Relaxed crystal structures

Yb2MoN4 (I4/mmm), relaxed in r2SCAN:
{"group": "I4/mmm", "cell": {"a": 3.873, "c": 11.949}, "sites": [["Yb", "4e", 0, 0, 0.3541], ["Mo", "2a", 0, 0, 0], ["N", "4c", 0, 0.5, 0], ["N", "4e", 0, 0, 0.171]]}

Yb2MoN4 (Fd-3m), relaxed in r2SCAN:
{"group": "Fd-3m", "origin": 2, "cell": {"a": 9.125}, "sites": [["Yb", "16d", 0.5, 0.5, 0.5], ["Mo", "8a", 0.125, 0.125, 0.125], ["N", "32e", 0.2444, 0.2444, 0.2444]]}

Yb2MoN4 (Pnma), relaxed in r2SCAN:
{"group": "Pbnm", "cell": {"a": 5.402, "b": 11.259, "c": 6.737}, "sites": [["Yb", "4a", 0, 0, 0], ["Yb", "4c", 0.9904, 0.2776, 0.25], ["Mo", "4c", 0.4311, 0.0963, 0.25], ["N", "4c", 0.7782, 0.0936, 0.25], ["N", "4c", 0.225, 0.4486, 0.25], ["N", "8d", 0.2715, 0.1643, 0.0354]]}

Lu2MoN4 (Fd-3m), no spin, relaxed in r2SCAN:
{"group": "Fd-3m", "origin": 2, "cell": {"a": 9.073}, "sites": [["Lu", "16d", 0.5, 0.5, 0.5], ["Mo", "8a", 0.125, 0.125, 0.125], ["N", "32e", 0.2453, 0.2453, 0.2453]]}

Lu2MoN4 (Pnma), no spin, relaxed in r2SCAN:
{"group": "Pbnm", "cell": {"a": 5.362, "b": 11.201, "c": 6.701}, "sites": [["Lu", "4a", 0, 0, 0], ["Lu", "4c", 0.9896, 0.2779, 0.25], ["Mo", "4c", 0.4305, 0.0964, 0.25], ["N", "4c", 0.7792, 0.0924, 0.25], ["N", "4c", 0.2253, 0.4475, 0.25], ["N", "8d", 0.2708, 0.1654, 0.0338]]}

Yb2MoN4 (P21/c), relaxed in r2SCAN:
{"group": "P2_1/n", "cell": {"a": 5.77, "b": 7.023, "c": 9.439, "beta": 98.46}, "sites": [["Yb", "4e", 0.2942, 0.3418, 0.5625], ["Yb", "4e", 0.2957, 1.003, 0.293], ["Mo", "4e", 0.2158, 0.7769, 0.5809], ["N", "4e", 0.2987, 0.0216, 0.5457], ["N", "4e", -0.0024, 0.7623, 0.7102], ["N", "4e", 0.4937, 0.6404, 0.631], ["N", "4e", 0.0981, 0.6608, 0.4101]]}

Yb2MoN4 (Fddd), relaxed in r2SCAN:
{"group": "Fddd", "origin": 2, "cell": {"a": 6.388, "b": 12.206, "c": 10.23}, "sites": [["Yb", "16g", 0.125, 0.125, 0.4337], ["Mo", "8a", 0.125, 0.125, 0.125], ["N", "32h", -0.0388, 0.0488, 0.2434]]}

Yb2MoN4 (P21212), relaxed in r2SCAN:
{"group": "P2_12_12", "cell": {"a": 5.736, "b": 9.285, "c": 3.341}, "sites": [["Yb", "4c", 0.0915, 0.3155, 0.0034], ["Mo", "2a", 0, 0, 0.6331], ["N", "4c", 0.1214, 0.8078, 0.5021], ["N", "4c", 0.2375, 0.0519, 0.9759]]}

Yb2MoN4 (P21/c), relaxed in r2SCAN:
{"group": "P2_1/c", "cell": {"a": 7.034, "b": 5.934, "c": 9.544, "beta": 90.08}, "sites": [["Yb", "2a", 0, 0, 0], ["Yb", "2b", 0.5, 0, 0], ["Yb", "4e", 0.2352, 0.0412, 0.3266], ["Mo", "4e", 0.258, 0.0124, 0.6481], ["N", "4e", 0.0529, 0.0591, 0.7635], ["N", "4e", 0.2448, 0.7224, 0.0162], ["N", "4e", 0.2526, 0.241, 0.0259], ["N", "4e", 0.4726, 0.0394, 0.7564]]}

Yb2MoN4 (Pnma), relaxed in r2SCAN:
{"group": "Pnma", "cell": {"a": 5.899, "b": 6.909, "c": 9.069}, "sites": [["Yb", "8d", 0.1049, 0.0017, 0.1885], ["Mo", "4c", 0.0896, 0.25, 0.4827], ["N", "4c", 0.1069, 0.25, 0.6947], ["N", "4c", 0.377, 0.25, 0.177], ["N", "8d", 0.2361, 0.5379, 0.9412]]}
